Relaxed structures from a DFT study of Al-Re divacancy in Al6Re (Cmcm)

They can include metastable forms and reference structures, such as a clean host or a free molecule. Learned potentials proposed many of the starting structures, and made any amorphous part.

A periodic cell (Al95Re15), relaxed in r2SCAN:
110
Lattice="0 13.1459 0 -7.59 6.573 -8.9986 -7.59 -6.573 8.9986" pbc="T T T"
Al -7.592 12.326 -8.077
Al -7.503 18.86 -8.061
Al -8.97 7.957 -6.856
Re -7.582 10.158 -6.759
Al -6.209 7.953 -6.712
Al -6.163 14.532 -6.731
Al -8.951 14.564 -6.739
Re -7.535 16.721 -6.731
Al -7.606 5.716 -5.404
Al -7.601 12.309 -5.418
Al -6.243 3.29 -4.479
Al -5.104 6.521 -4.471
Al -10.062 6.674 -4.524
Al -8.913 9.82 -4.527
Al -6.261 9.921 -4.499
Al -9.983 13.206 -4.506
Al -5.1 13.199 -4.473
Al -8.917 16.348 -4.514
Al -11.374 10.787 -3.75
Al -11.408 4.177 -3.698
Al -7.58 7.445 -3.587
Al -3.803 10.814 -3.63
Al -7.533 13.973 -3.488
Al -3.866 4.085 -3.335
Al -8.993 5.203 -2.372
Al -2.41 8.504 -2.379
Al -2.409 1.94 -2.259
Re -11.397 6.308 -2.285
Al -12.766 8.517 -2.306
Al -10.024 8.518 -2.269
Al -5.164 8.516 -2.327
Al -8.96 11.787 -2.304
Al -6.22 11.784 -2.283
Re -11.378 12.882 -2.304
Al -5.209 1.928 -2.208
Al -12.741 1.955 -2.227
Re -7.604 3.004 -2.236
Re -3.79 6.321 -2.182
Re -7.569 9.581 -2.216
Al -10.001 1.922 -2.143
Al -6.254 5.249 -2.133
Re -3.809 12.89 -2.14
Al -11.459 10.692 -1.035
Al -11.391 4.158 -0.947
Al -7.711 7.454 -0.914
Al -3.826 10.605 -0.941
Al -7.59 0.891 -0.77
Al -3.776 4.438 -0.423
Al -8.985 9.993 -0.064
Al -12.686 0.034 -0.028
Al -13.841 3.312 -0.008
Al -1.316 3.291 0
Al -8.917 3.362 -0.004
Al -6.251 3.357 0.021
Al -12.686 6.62 0.007
Al -10.052 6.556 0.021
Al -5.192 6.721 0
Al -2.386 6.744 0.002
Al -13.845 9.804 0.008
Al -1.342 9.868 0.043
Al -10.038 13.048 0.013
Al -5.199 12.824 0.085
Al -2.413 12.818 0.074
Al -3.782 1.939 0.248
Al -6.303 9.674 0.185
Al -11.377 2.449 0.938
Al -7.519 5.806 0.965
Al -3.871 8.88 1.034
Al -11.265 9.045 0.956
Al -7.618 12.112 0.966
Al -6.17 1.402 2.146
Re -3.785 0.285 2.226
Re -7.611 3.575 2.243
Al -2.383 4.843 2.222
Al -5.221 4.956 2.193
Re -11.383 0.283 2.254
Al -8.971 1.345 2.282
Al -12.736 4.69 2.264
Al -9.997 4.685 2.269
Re -11.332 6.887 2.274
Re -6.047 7.747 2.279
Al -8.738 8.204 2.264
Al -2.427 11.136 2.344
Al -12.725 11.216 2.259
Al -9.978 11.241 2.265
Al -5.18 11.195 2.364
Al -3.789 2.566 3.309
Al -7.492 5.774 3.546
Al -7.542 -1.024 3.61
Al -3.87 8.822 3.558
Al -11.28 9.062 3.601
Al -11.379 2.382 3.658
Al -6.322 9.638 4.329
Al -10.038 -0.145 4.501
Al -5.123 0.099 4.47
Al -6.249 3.342 4.462
Al -8.911 3.38 4.504
Al -10.04 6.576 4.507
Al -5.16 6.606 4.502
Al -9.001 -3.113 4.585
Al -7.616 0.925 5.277
Al -7.676 7.459 5.396
Re -7.568 -3.566 6.716
Al -6.203 -1.361 6.689
Al -6.247 5.244 6.678
Re -7.604 3.009 6.753
Al -8.973 5.202 6.773
Al -8.965 -1.357 6.859
Al -7.508 0.825 7.98
Al -7.616 -5.717 8.085

A periodic cell (Al95Re15), relaxed in r2SCAN:
110
Lattice="0 13.1459 0 -7.59 6.573 -8.9986 -7.59 -6.573 8.9986" pbc="T T T"
Al -7.577 12.272 -8.099
Al -7.568 18.854 -8.085
Al -8.952 7.926 -6.75
Al -6.206 7.944 -6.75
Al -8.963 14.517 -6.75
Re -7.59 10.131 -6.75
Al -6.236 14.523 -6.749
Re -7.6 16.72 -6.75
Al -7.569 5.708 -5.414
Al -7.578 12.272 -5.401
Al -5.112 6.542 -4.505
Al -10.072 6.578 -4.498
Al -8.92 9.849 -4.506
Al -6.268 9.846 -4.504
Al -10.048 13.167 -4.494
Al -5.128 13.208 -4.498
Al -8.923 16.408 -4.517
Al -6.263 16.433 -4.513
Al -11.392 10.751 -3.65
Al -11.282 4.123 -3.553
Al -3.812 10.732 -3.612
Al -7.601 14.026 -3.59
Al -3.843 4.116 -3.533
Al -7.592 7.41 -3.55
Al -6.235 11.81 -2.354
Re -7.595 3.016 -2.254
Al -8.948 5.23 -2.251
Re -11.4 6.287 -2.256
Al -12.776 8.481 -2.302
Al -10.023 8.485 -2.29
Al -5.16 8.473 -2.254
Al -2.415 8.471 -2.326
Al -8.967 11.785 -2.305
Re -11.384 12.851 -2.253
Al -12.75 1.9 -2.247
Al -10.005 1.898 -2.174
Al -5.186 1.908 -2.199
Al -2.433 1.912 -2.21
Al -6.215 5.217 -2.23
Re -3.793 6.278 -2.248
Re -7.588 9.577 -2.248
Re -3.81 12.859 -2.245
Al -11.434 10.688 -0.969
Al -7.608 0.891 -0.873
Al -11.402 4.16 -0.889
Al -3.802 4.178 -0.852
Al -3.693 10.695 -0.948
Al -7.616 7.494 -0.848
Al -6.196 10.07 -0.133
Al -2.482 0.004 -0.003
Al -13.858 3.272 0.003
Al -8.926 3.336 -0.005
Al -6.271 3.283 0.003
Al -1.33 3.277 0.005
Al -10.078 6.502 -0.007
Al -12.718 6.636 -0.003
Al -2.458 6.593 -0.007
Al -1.333 9.835 0.016
Al -13.853 9.859 0.012
Al -8.946 9.935 -0.032
Al -5.176 13.017 0.015
Al -12.702 13.116 0.004
Al -10.064 13.051 0.045
Al -5.124 6.597 0.056
Al -11.399 2.411 0.903
Al -3.806 2.391 0.902
Al -7.576 5.705 0.905
Al -11.339 9.035 0.949
Al -3.936 8.976 0.937
Al -7.666 12.22 0.93
Re -11.426 0.328 2.249
Re -3.792 0.268 2.249
Al -6.223 1.334 2.249
Al -9.019 1.363 2.248
Re -7.589 3.553 2.249
Al -12.766 4.646 2.248
Al -10.036 4.636 2.249
Al -2.409 4.638 2.249
Al -5.159 4.679 2.249
Re -11.417 6.844 2.249
Re -3.711 6.824 2.249
Al -9 7.745 2.248
Al -7.422 9.812 2.248
Al -12.645 11.178 2.249
Al -5.103 11.227 2.249
Al -2.395 11.221 2.25
Al -11.339 9.034 3.55
Al -7.666 -0.928 3.57
Al -11.4 2.411 3.594
Al -3.806 2.391 3.595
Al -7.577 5.705 3.594
Al -3.936 8.976 3.562
Al -5.124 6.596 4.441
Al -8.946 -3.213 4.529
Al -10.064 -0.093 4.453
Al -5.176 -0.129 4.483
Al -8.926 3.334 4.503
Al -6.271 3.283 4.495
Al -10.078 6.503 4.505
Al -6.195 -3.076 4.631
Al -7.616 7.493 5.348
Al -7.607 0.89 5.371
Re -7.588 -3.569 6.745
Al -8.948 5.23 6.749
Al -6.216 5.217 6.728
Al -8.966 -1.36 6.801
Re -7.595 3.016 6.752
Al -6.235 -1.336 6.853
Al -7.592 -5.735 8.049
Al -7.601 0.88 8.088

A periodic cell (Al95Re15), relaxed in r2SCAN:
110
Lattice="0 13.1459 0 -7.59 6.573 -8.9986 -7.59 -6.573 8.9986" pbc="T T T"
Al -7.622 12.208 -8.194
Al -7.594 18.87 -8.157
Re -7.595 10.137 -6.754
Al -6.217 14.512 -6.764
Re -7.563 16.72 -6.774
Al -8.963 7.927 -6.693
Al -6.229 7.933 -6.696
Al -8.962 14.53 -6.721
Al -7.593 12.315 -5.461
Al -7.593 5.701 -5.429
Al -8.946 3.286 -4.5
Al -10.069 6.505 -4.491
Al -5.114 6.505 -4.505
Al -8.91 9.86 -4.5
Al -6.275 9.86 -4.5
Al -10.069 13.217 -4.509
Al -5.114 13.216 -4.496
Al -6.251 16.432 -4.5
Al -11.376 10.805 -3.685
Al -3.809 10.804 -3.691
Al -11.479 4.133 -3.572
Al -7.594 14.019 -3.571
Al -3.719 4.065 -3.479
Al -7.592 7.406 -3.541
Al -12.77 1.99 -2.388
Al -8.962 5.19 -2.28
Re -3.805 6.281 -2.252
Al -12.759 8.474 -2.311
Al -10.022 8.504 -2.283
Al -5.166 8.496 -2.294
Al -2.412 8.463 -2.348
Al -8.964 11.794 -2.308
Al -6.229 11.788 -2.305
Re -11.368 12.88 -2.257
Al -5.174 1.907 -2.174
Al -2.413 1.884 -2.24
Al -10.002 1.952 -2.208
Re -7.563 3 -2.226
Al -6.217 5.208 -2.237
Re -11.378 6.298 -2.235
Re -7.595 9.583 -2.247
Re -3.825 12.851 -2.231
Al -11.425 10.707 -1.002
Al -3.744 10.652 -1.02
Al -11.417 4.109 -0.942
Al -3.756 4.155 -0.859
Al -7.594 0.85 -0.844
Al -7.622 7.512 -0.808
Al -12.734 0.122 -0.06
Al -2.472 0.046 -0.01
Al -13.821 3.232 0.015
Al -1.352 3.233 0.01
Al -8.913 3.339 0
Al -6.265 3.299 0.02
Al -10.068 6.474 0.012
Al -12.724 6.567 -0.027
Al -5.135 6.581 0.025
Al -2.478 6.674 -0.013
Al -13.855 9.847 -0.021
Al -1.323 9.808 -0.002
Al -8.942 9.914 -0.012
Al -6.231 9.915 -0.017
Al -10.062 13.101 0.008
Al -5.144 13.026 0.058
Al -11.346 8.992 0.857
Al -3.827 9.039 0.94
Al -3.834 2.441 1
Al -11.334 2.495 1.017
Al -7.558 5.75 1.003
Al -7.6 12.154 1.001
Al -8.991 8.004 2.101
Re -11.415 0.296 2.229
Al -8.995 1.349 2.239
Re -3.789 6.85 2.233
Al -12.764 11.24 2.172
Al -2.412 11.195 2.207
Al -10.003 11.264 2.238
Re -3.778 0.268 2.255
Al -6.204 1.302 2.3
Re -7.587 3.551 2.271
Al -2.432 4.644 2.281
Al -12.756 4.652 2.292
Al -10.002 4.684 2.346
Al -5.169 4.674 2.309
Re -11.394 6.866 2.25
Al -6.203 8.21 2.356
Al -5.18 11.158 2.386
Al -11.309 9.082 3.477
Al -3.889 9.015 3.57
Al -7.552 -1.185 3.707
Al -11.399 2.344 3.688
Al -3.786 2.343 3.682
Al -7.586 5.664 3.747
Al -8.859 -3.286 4.497
Re -6.185 -3.285 4.499
Al -5.152 -0.153 4.501
Al -10.02 -0.089 4.474
Al -8.932 3.287 4.498
Al -6.244 3.287 4.498
Al -10.02 6.664 4.522
Al -5.153 6.729 4.495
Al -7.586 0.91 5.25
Al -7.553 7.761 5.29
Al -6.202 -1.634 6.641
Re -7.587 3.023 6.726
Al -6.204 5.272 6.696
Al -8.994 5.226 6.756
Al -8.991 -1.428 6.895
Al -7.601 -5.579 7.996
Al -7.558 0.825 7.994

A periodic cell (Al95Re15), relaxed in r2SCAN:
110
Lattice="0 13.1459 0 -7.59 6.573 -8.9986 -7.59 -6.573 8.9986" pbc="T T T"
Al -7.589 18.898 -8.33
Al -7.59 12.141 -8.248
Re -7.59 10.088 -6.798
Al -8.941 14.484 -6.769
Al -6.238 14.484 -6.769
Re -7.589 16.703 -6.764
Al -8.967 7.882 -6.744
Al -6.212 7.882 -6.744
Al -7.59 5.723 -5.513
Al -7.59 12.268 -5.506
Al -8.91 3.305 -4.5
Al -6.269 3.305 -4.5
Al -10.052 6.525 -4.515
Al -5.127 6.526 -4.515
Al -8.91 9.848 -4.517
Al -6.268 9.849 -4.517
Al -10.06 13.101 -4.519
Al -5.119 13.1 -4.519
Al -11.443 4.129 -3.586
Al -3.735 4.129 -3.586
Al -7.589 7.398 -3.6
Al -11.37 10.724 -3.613
Al -3.809 10.723 -3.612
Al -7.589 13.973 -3.61
Al -12.672 1.88 -2.255
Al -9.96 1.876 -2.255
Al -5.218 1.876 -2.255
Al -2.506 1.88 -2.255
Re -7.589 2.975 -2.256
Al -8.963 5.174 -2.256
Al -6.216 5.174 -2.255
Re -11.368 6.286 -2.256
Re -3.811 6.286 -2.256
Al -12.741 8.498 -2.256
Al -10.005 8.487 -2.256
Al -5.174 8.487 -2.255
Al -2.437 8.498 -2.255
Re -7.589 9.549 -2.256
Al -8.951 11.756 -2.256
Al -6.227 11.756 -2.256
Re -11.37 12.84 -2.255
Re -3.809 12.84 -2.256
Al -7.589 0.827 -0.901
Al -11.444 4.129 -0.925
Al -3.735 4.129 -0.925
Al -7.59 7.399 -0.911
Al -11.37 10.723 -0.899
Al -3.809 10.724 -0.898
Al -12.752 0.054 -0.033
Al -2.426 0.055 -0.033
Al -13.799 3.127 0.029
Al -1.38 3.127 0.029
Al -8.91 3.306 -0.011
Al -6.269 3.305 -0.011
Al -10.052 6.525 0.003
Al -5.127 6.525 0.003
Al -12.716 6.598 -0.018
Al -2.463 6.598 -0.018
Al -8.91 9.85 0.006
Al -6.269 9.849 0.006
Al -13.845 9.852 0.003
Al -1.333 9.852 0.003
Al -10.059 13.1 0.008
Al -5.119 13.101 0.008
Al -11.377 8.961 0.876
Al -3.802 8.961 0.875
Al -11.3 2.415 0.952
Al -3.878 2.416 0.953
Al -7.589 5.723 1.001
Al -7.589 12.269 0.995
Al -12.747 4.613 2.224
Al -2.432 4.613 2.224
Re -11.413 6.832 2.23
Re -3.766 6.831 2.23
Al -8.967 7.882 2.232
Al -6.212 7.882 2.232
Al -12.783 11.246 2.157
Al -2.395 11.246 2.156
Re -11.356 0.259 2.258
Re -3.822 0.258 2.257
Al -8.941 1.338 2.258
Al -6.238 1.338 2.259
Re -7.589 3.557 2.253
Al -9.985 4.673 2.331
Al -5.194 4.673 2.331
Re -7.589 10.088 2.286
Al -10.022 11.186 2.264
Al -5.157 11.186 2.263
Al -11.469 8.988 3.535
Al -3.71 8.989 3.534
Al -11.392 2.389 3.611
Al -3.787 2.388 3.612
Al -7.589 -1.006 3.738
Al -7.589 5.752 3.818
Al -10.053 0.026 4.506
Al -5.126 0.025 4.505
Al -8.923 3.28 4.485
Al -6.255 3.28 4.485
Al -10.016 6.627 4.521
Al -5.163 6.628 4.521
Al -8.97 9.699 4.458
Al -6.208 9.699 4.458
Al -7.589 0.912 5.366
Al -7.589 -3.686 6.743
Al -8.979 -1.311 6.743
Al -6.2 -1.312 6.742
Re -7.589 3.028 6.743
Al -9.042 5.16 6.744
Al -6.137 5.16 6.743
Al -7.589 0.91 8.118

A periodic cell (Al95Re15), relaxed in r2SCAN:
110
Lattice="0 13.1459 0 -7.59 6.573 -8.9986 -7.59 -6.573 8.9986" pbc="T T T"
Al -7.557 12.207 -8.194
Al -7.586 18.87 -8.157
Re -7.585 10.137 -6.755
Al -8.963 14.511 -6.764
Re -7.617 16.72 -6.775
Al -8.95 7.932 -6.697
Al -6.216 7.926 -6.693
Al -6.218 14.529 -6.721
Al -7.587 12.315 -5.461
Al -7.586 5.7 -5.43
Al -6.233 3.286 -4.501
Al -10.066 6.505 -4.505
Al -5.111 6.504 -4.492
Al -8.904 9.86 -4.501
Al -6.269 9.86 -4.501
Al -10.066 13.216 -4.496
Al -5.11 13.216 -4.51
Al -8.929 16.431 -4.501
Al -11.371 10.804 -3.691
Al -3.804 10.805 -3.685
Al -3.701 4.133 -3.573
Al -7.586 14.019 -3.572
Al -11.461 4.065 -3.48
Al -7.587 7.406 -3.542
Al -2.409 1.99 -2.389
Al -6.218 5.19 -2.281
Re -11.375 6.281 -2.253
Al -12.768 8.463 -2.348
Al -10.014 8.495 -2.294
Al -5.158 8.504 -2.283
Al -2.421 8.473 -2.311
Al -8.951 11.787 -2.305
Al -6.216 11.793 -2.308
Re -3.811 12.879 -2.258
Al -12.766 1.884 -2.24
Al -10.006 1.907 -2.174
Al -5.178 1.952 -2.209
Re -7.617 3 -2.227
Al -8.963 5.208 -2.238
Re -3.801 6.298 -2.236
Re -7.585 9.583 -2.247
Re -11.355 12.851 -2.232
Al -11.436 10.652 -1.02
Al -3.755 10.707 -1.002
Al -3.763 4.108 -0.943
Al -11.424 4.155 -0.86
Al -7.586 0.849 -0.844
Al -7.557 7.511 -0.809
Al -2.445 0.122 -0.06
Al -12.708 0.046 -0.011
Al -13.828 3.233 0.009
Al -1.359 3.231 0.014
Al -8.915 3.299 0.019
Al -6.266 3.339 -0.001
Al -5.112 6.473 0.011
Al -10.045 6.58 0.024
Al -2.455 6.567 -0.028
Al -12.701 6.674 -0.014
Al -13.857 9.808 -0.002
Al -1.325 9.847 -0.022
Al -8.948 9.915 -0.018
Al -6.238 9.914 -0.013
Al -5.118 13.101 0.008
Al -10.036 13.025 0.057
Al -11.353 9.039 0.939
Al -3.834 8.992 0.856
Al -11.345 2.44 0.999
Al -3.845 2.495 1.017
Al -7.622 5.75 1.003
Al -7.579 12.153 1.001
Al -6.188 8.004 2.101
Re -3.764 0.296 2.229
Al -6.185 1.349 2.239
Re -11.391 6.849 2.232
Re -3.785 6.866 2.25
Al -12.768 11.195 2.206
Al -2.416 11.24 2.171
Al -5.176 11.263 2.237
Re -11.402 0.268 2.255
Al -8.976 1.302 2.3
Re -7.593 3.551 2.271
Al -12.748 4.644 2.28
Al -10.011 4.674 2.308
Al -5.178 4.684 2.345
Al -2.424 4.652 2.291
Al -8.977 8.21 2.356
Al -9.999 11.158 2.386
Al -3.87 9.082 3.476
Al -11.291 9.014 3.569
Al -7.627 -1.186 3.707
Al -11.394 2.343 3.681
Al -3.78 2.344 3.688
Al -7.593 5.664 3.747
Re -8.995 -3.286 4.498
Al -10.027 -0.153 4.501
Al -5.16 -0.089 4.474
Al -8.936 3.287 4.498
Al -6.248 3.286 4.498
Al -10.027 6.728 4.495
Al -5.159 6.664 4.521
Al -6.32 9.86 4.497
Al -7.594 0.909 5.25
Al -7.627 7.76 5.289
Al -8.977 -1.635 6.64
Re -7.593 3.023 6.725
Al -8.975 5.272 6.696
Al -6.185 5.225 6.756
Al -6.189 -1.429 6.894
Al -7.579 -5.58 7.995
Al -7.622 0.825 7.994

A periodic cell (Al95Re15), relaxed in r2SCAN:
110
Lattice="0 13.1459 0 -7.59 6.573 -8.9986 -7.59 -6.573 8.9986" pbc="T T T"
Al -7.593 11.985 -8.47
Al -7.6 18.96 -8.153
Re -7.604 10.127 -6.778
Al -8.955 14.528 -6.785
Al -6.22 14.546 -6.763
Re -7.596 16.75 -6.766
Al -8.971 7.932 -6.677
Al -6.225 7.926 -6.676
Al -7.603 12.364 -5.597
Al -7.592 5.711 -5.412
Al -6.257 3.288 -4.496
Al -5.118 6.534 -4.481
Al -10.064 6.561 -4.488
Al -8.92 9.903 -4.495
Al -6.286 9.914 -4.494
Al -5.152 13.13 -4.515
Al -10.072 13.163 -4.505
Al -8.908 16.425 -4.505
Al -3.674 4.157 -3.612
Al -7.587 7.45 -3.585
Al -11.403 10.781 -3.626
Al -7.608 13.964 -3.581
Al -11.351 4.145 -3.544
Al -3.821 10.702 -3.544
Al -2.434 1.909 -2.46
Al -12.779 1.952 -2.351
Al -5.201 1.913 -2.257
Al -6.205 5.174 -2.26
Al -10.021 8.51 -2.26
Re -3.83 12.862 -2.259
Al -10.01 1.912 -2.211
Re -7.61 2.989 -2.249
Al -8.951 5.212 -2.242
Re -11.387 6.304 -2.234
Re -3.783 6.282 -2.232
Al -12.77 8.495 -2.231
Al -5.179 8.487 -2.22
Al -2.427 8.499 -2.173
Re -7.602 9.581 -2.228
Al -8.977 11.787 -2.248
Al -6.243 11.785 -2.224
Re -11.404 12.885 -2.248
Al -3.741 4.068 -0.976
Al -7.617 0.867 -0.876
Al -11.467 4.135 -0.912
Al -7.617 7.438 -0.873
Al -11.397 10.725 -0.945
Al -3.837 10.782 -0.861
Al -2.443 0.133 -0.052
Al -5.128 0.036 0.003
Al -12.763 0.09 -0.022
Al -13.834 3.065 -0.012
Al -1.38 3.081 -0.029
Al -8.922 3.344 0.001
Al -6.274 3.308 0
Al -10.075 6.504 0.004
Al -5.136 6.51 0.008
Al -12.726 6.633 -0.008
Al -2.489 6.616 0.025
Al -8.938 9.914 0.037
Al -6.299 9.851 0.038
Al -13.844 9.996 -0.005
Al -1.357 9.99 0
Al -10.09 13.079 0.03
Al -11.396 9.037 0.933
Al -3.807 8.979 0.867
Al -11.334 2.431 0.953
Al -3.869 2.487 1.009
Al -7.6 5.72 0.988
Al -7.604 12.26 0.969
Al -9.005 7.923 2.125
Re -3.798 0.295 2.248
Al -8.967 1.366 2.212
Al -12.785 4.65 2.192
Al -2.424 4.659 2.243
Re -11.414 6.856 2.237
Al -6.221 7.904 2.213
Al -5.161 11.233 2.18
Al -12.762 11.253 2.239
Al -2.412 11.265 2.235
Re -11.389 0.287 2.275
Al -6.239 1.348 2.273
Re -7.594 3.566 2.274
Al -10.011 4.669 2.314
Re -3.8 6.868 2.255
Re -7.584 10.097 2.329
Al -5.189 4.677 2.35
Al -10.001 11.188 2.443
Al -3.774 9.048 3.534
Al -11.415 2.437 3.603
Al -11.321 8.972 3.613
Al -7.646 -0.881 3.654
Al -3.803 2.38 3.672
Al -7.594 5.699 3.791
Al -6.167 -3.021 4.513
Al -5.146 -0.055 4.513
Al -10.048 0.1 4.54
Al -8.934 3.239 4.512
Al -6.286 3.253 4.514
Al -10.073 6.538 4.488
Al -5.188 6.671 4.524
Al -7.94 8.283 4.628
Al -7.577 0.777 5.571
Al -8.988 5.232 6.745
Al -6.239 5.248 6.724
Al -6.202 -1.475 6.846
Re -7.601 3.008 6.76
Al -8.956 -1.383 6.99
Al -7.62 -5.617 7.713
Al -7.605 1.097 8.416

A periodic cell (Al95Re15), relaxed in r2SCAN:
110
Lattice="0 13.1459 0 -7.59 6.573 -8.9986 -7.59 -6.573 8.9986" pbc="T T T"
Al -7.769 11.66 -8.75
Al -7.583 18.908 -8.031
Al -8.968 8.013 -6.788
Al -8.97 14.537 -6.764
Al -6.247 14.535 -6.761
Re -7.546 10.144 -6.709
Re -7.605 16.736 -6.72
Al -6.248 7.912 -6.561
Al -7.612 12.397 -5.652
Al -7.632 5.7 -5.357
Al -8.929 3.275 -4.47
Al -6.278 3.332 -4.467
Al -5.136 6.493 -4.477
Al -10.057 6.613 -4.482
Al -8.917 9.951 -4.494
Al -6.284 9.985 -4.469
Al -10.067 13.09 -4.518
Al -5.14 13.117 -4.495
Al -11.443 4.19 -3.603
Al -7.58 7.495 -3.604
Al -3.787 10.764 -3.599
Al -7.603 13.958 -3.589
Al -3.75 4.138 -3.542
Al -11.397 10.702 -3.539
Al -12.727 1.886 -2.286
Al -8.974 5.205 -2.266
Al -5.187 8.519 -2.268
Al -9.993 1.905 -2.225
Al -5.23 1.9 -2.245
Re -7.609 2.993 -2.242
Al -6.224 5.188 -2.207
Re -11.385 6.309 -2.227
Re -3.825 6.319 -2.242
Al -12.77 8.51 -2.182
Al -10.013 8.513 -2.211
Al -2.421 8.513 -2.201
Re -7.601 9.592 -2.211
Al -8.969 11.791 -2.221
Al -6.24 11.797 -2.21
Re -11.383 12.864 -2.243
Re -3.825 12.863 -2.226
Al -2.499 1.897 -2.131
Al -7.613 0.856 -0.884
Al -11.524 4.097 -0.948
Al -3.608 4.172 -0.893
Al -7.612 7.415 -0.905
Al -3.829 10.719 -0.917
Al -11.408 10.773 -0.863
Al -10.076 -0.015 0.029
Al -5.132 0.013 0.027
Al -12.762 0.106 -0.003
Al -6.264 3.299 0.002
Al -8.916 3.365 -0.008
Al -10.075 6.517 0.031
Al -12.753 6.598 0.018
Al -5.134 6.564 0.019
Al -2.473 6.637 -0.003
Al -13.867 9.938 0.019
Al -8.924 9.897 0.039
Al -6.281 9.868 0.043
Al -1.35 9.985 0.011
Al -2.457 13.052 0.011
Al -13.843 2.9 0.148
Al -3.77 2.418 0.874
Al -11.387 8.98 0.876
Al -3.813 9.019 0.932
Al -11.272 2.469 0.997
Al -7.593 5.758 1.024
Al -7.593 12.317 1.028
Al -2.362 4.623 2.046
Al -6.213 1.402 2.243
Al -12.784 4.673 2.207
Re -3.783 6.857 2.243
Al -8.978 7.923 2.234
Al -12.775 11.257 2.221
Re -11.395 0.298 2.273
Re -3.787 0.308 2.265
Al -8.938 1.363 2.272
Re -7.606 3.589 2.264
Al -5.174 4.673 2.301
Re -11.425 6.869 2.259
Al -6.225 7.921 2.282
Re -7.601 10.136 2.32
Al -10.029 11.237 2.284
Al -5.178 11.245 2.293
Al -2.435 11.241 2.285
Al -10.006 4.704 2.378
Al -3.775 2.499 3.545
Al -11.492 9.037 3.543
Al -11.431 2.431 3.637
Al -3.76 8.98 3.596
Al -7.607 -0.962 3.784
Al -7.614 5.775 3.832
Al -10.083 0.118 4.505
Al -5.114 0.113 4.506
Al -8.922 3.268 4.509
Al -6.267 3.325 4.507
Al -5.159 6.594 4.515
Al -8.993 9.71 4.483
Al -6.255 9.765 4.52
Al -10.037 6.718 4.551
Al -7.585 0.938 5.423
Al -9.001 -1.156 6.654
Al -6.208 -1.204 6.698
Al -8.97 5.242 6.651
Al -6.242 5.267 6.741
Al -7.676 -3.447 6.834
Re -7.592 3.031 6.778
Al -7.649 7.335 7.945
Al -7.597 0.984 8.339
